Relaxed surfaces of CdMgS2 (I-42d)

Miller indices refer to the conventional cell with roughly a = 5.8 Å, c = 11.4 Å. A slab's termination, or an adsorbate's site, needn't be the most stable one. Unless it was free, the lattice is the bulk crystal's, which may come from another functional.

A (001) slab (6 Cd, 6 Mg and 12 S atoms), relaxed in r2SCAN+rVV10 with the first 14 atoms held:
24
Lattice="5.7421 0 0 0 5.7421 0 0 0 31.6307" pbc="T T F"
S 4.307 1.35 11.503
S 1.436 4.392 11.503
Mg 0 0 12.94
Cd 2.871 2.871 12.94
S 1.35 1.436 14.378
S 4.392 4.307 14.378
Cd 2.871 0 15.815
Mg 0 2.871 15.815
S 4.307 1.521 17.253
S 1.436 4.221 17.253
Cd 0 0 18.69
Mg 2.871 2.871 18.69
S 1.521 1.436 20.128
S 4.221 4.307 20.128
Cd 0 0 8.306
S 1.678 1.588 8.586
S 4.064 4.154 8.586
Mg 2.871 0 10.053
Cd 0 2.871 10.05
Mg 2.871 0 21.574
Cd 0 2.871 21.578
S 4.121 1.527 23.041
S 1.621 4.215 23.041
Mg 0 0 23.461

A (001) slab (6 Cd, 6 Mg and 12 S atoms), relaxed in r2SCAN+rVV10:
24
Lattice="5.7421 0 0 0 5.7421 0 0 0 31.6307" pbc="T T F"
S 1.709 1.517 6.989
Mg 2.666 0.234 8.637
Cd 0.367 2.473 8.676
S 1.414 4.404 10.034
S 4.313 1.356 10.069
Cd 2.88 2.918 11.487
Mg 5.73 5.729 11.513
S 1.357 1.449 12.919
S 4.39 4.31 12.959
Cd 2.861 0.016 14.375
Mg 0.007 2.867 14.378
S 4.307 1.524 15.815
S 1.436 4.228 15.815
Cd 0.01 0.016 17.255
Mg 2.864 2.867 17.252
S 1.514 1.449 18.712
S 4.223 4.31 18.671
Cd 5.733 2.918 20.144
Mg 2.883 5.729 20.118
S 4.3 1.356 21.562
S 1.457 4.404 21.596
Mg 0.205 0.234 22.994
Cd 2.504 2.473 22.955
S 1.162 1.517 24.641

A (110) slab (10 Cd, 10 Mg and 20 S atoms), relaxed in r2SCAN+rVV10 with the first 16 atoms held:
40
Lattice="7.0393 0 0 -2.3553 6.6335 0 0 0 32.7716" pbc="T T F"
Mg 3.52 0 13.341
S 3.482 2.438 13.28
Cd -1.178 3.317 13.341
S -1.146 5.853 13.401
S 2.373 5.853 15.311
Mg 0 0 15.371
S -0.038 2.438 15.431
Cd 2.342 3.317 15.371
S -1.216 5.755 17.341
Cd 3.52 0 17.401
Mg -1.178 3.317 17.401
S 3.551 2.537 17.461
Cd 0 0 19.431
S 0.031 2.537 19.371
Mg 2.342 3.317 19.431
S 2.304 5.755 19.491
S 2.288 5.915 7.053
S -0.143 2.509 7.184
Mg 6.757 0.189 7.613
Cd 2.008 3.563 7.675
Cd 3.53 0.01 9.189
Mg 5.839 3.321 9.201
S -1.218 5.766 9.232
S 3.533 2.542 9.372
S 0.004 2.554 11.223
Cd 7.025 0.012 11.334
Mg 2.322 3.327 11.344
S 2.283 5.771 11.346
Mg 3.499 0.01 21.428
S 3.461 2.454 21.426
Cd 5.847 3.329 21.438
S -1.174 5.87 21.548
S 2.355 5.859 23.4
S -0.04 2.45 23.54
Mg 7.017 0.004 23.571
Cd 2.353 3.327 23.583
Cd 3.186 0.246 25.097
Mg 5.579 3.506 25.158
S -1.321 5.826 25.588
S 3.466 2.598 25.718

A (102) slab (18 Cd, 18 Mg and 36 S atoms), relaxed in r2SCAN+rVV10 with the first 24 atoms held:
72
Lattice="5.7421 0 0 0 16.2526 0 0 0 30.753" pbc="T T F"
S 1.35 0.009 13.345
Cd 2.871 2.04 13.345
S 1.436 4.132 13.285
Mg 2.871 6.103 13.345
S 1.521 8.135 13.345
Mg 2.871 10.167 13.345
Cd 2.871 14.23 13.345
S 1.436 12.138 13.405
S 4.307 10.23 15.316
Mg 0 0.012 15.377
S 4.307 1.983 15.437
Cd 0 4.075 15.377
S 4.221 6.106 15.377
Cd 0 8.138 15.377
Mg 0 12.201 15.377
S 4.392 14.233 15.377
S 1.436 0.075 17.348
Mg 2.871 2.046 17.408
S 1.521 4.078 17.408
Mg 2.871 6.109 17.408
Cd 2.871 10.172 17.408
S 1.35 12.204 17.408
Cd 2.871 14.235 17.408
S 1.436 8.081 17.468
S 4.211 2.1 7.05
S 4.286 6.095 7.1
S 4.109 14.222 7.137
S 4.168 10.087 7.191
Mg 5.398 4.073 7.596
Mg 5.393 8.117 7.619
Cd 5.341 0.015 7.677
Cd 5.336 12.178 7.701
Cd 2.884 2.048 9.187
Cd 2.885 6.094 9.185
S 1.413 8.169 9.247
Mg 2.844 10.145 9.209
Mg 2.841 14.226 9.202
S 1.344 4.068 9.301
S 1.506 12.187 9.305
S 1.433 16.215 9.365
S 4.275 14.29 11.223
Mg 5.727 0.007 11.338
S 4.368 2.037 11.292
Mg 5.728 4.067 11.338
S 4.277 6.034 11.349
Cd 5.714 8.128 11.348
S 4.19 10.163 11.287
Cd 5.716 12.197 11.346
Cd 5.716 0.015 19.407
Cd 5.714 4.085 19.405
S 4.277 6.178 19.404
Mg 5.728 8.145 19.416
Mg 5.727 12.206 19.415
S 4.19 2.05 19.466
S 4.368 10.175 19.461
S 4.275 14.175 19.53
S 1.506 0.025 21.448
S 1.433 12.25 21.388
Mg 2.844 2.068 21.544
S 1.413 4.043 21.506
S 1.344 8.144 21.452
Cd 2.885 6.119 21.569
Cd 2.884 10.165 21.566
Mg 2.841 14.239 21.551
Cd 5.336 0.035 23.052
Mg 5.393 4.096 23.135
Cd 5.341 12.197 23.076
Mg 5.398 8.139 23.157
S 4.168 2.125 23.562
S 4.109 14.243 23.616
S 4.286 6.118 23.653
S 4.211 10.113 23.703
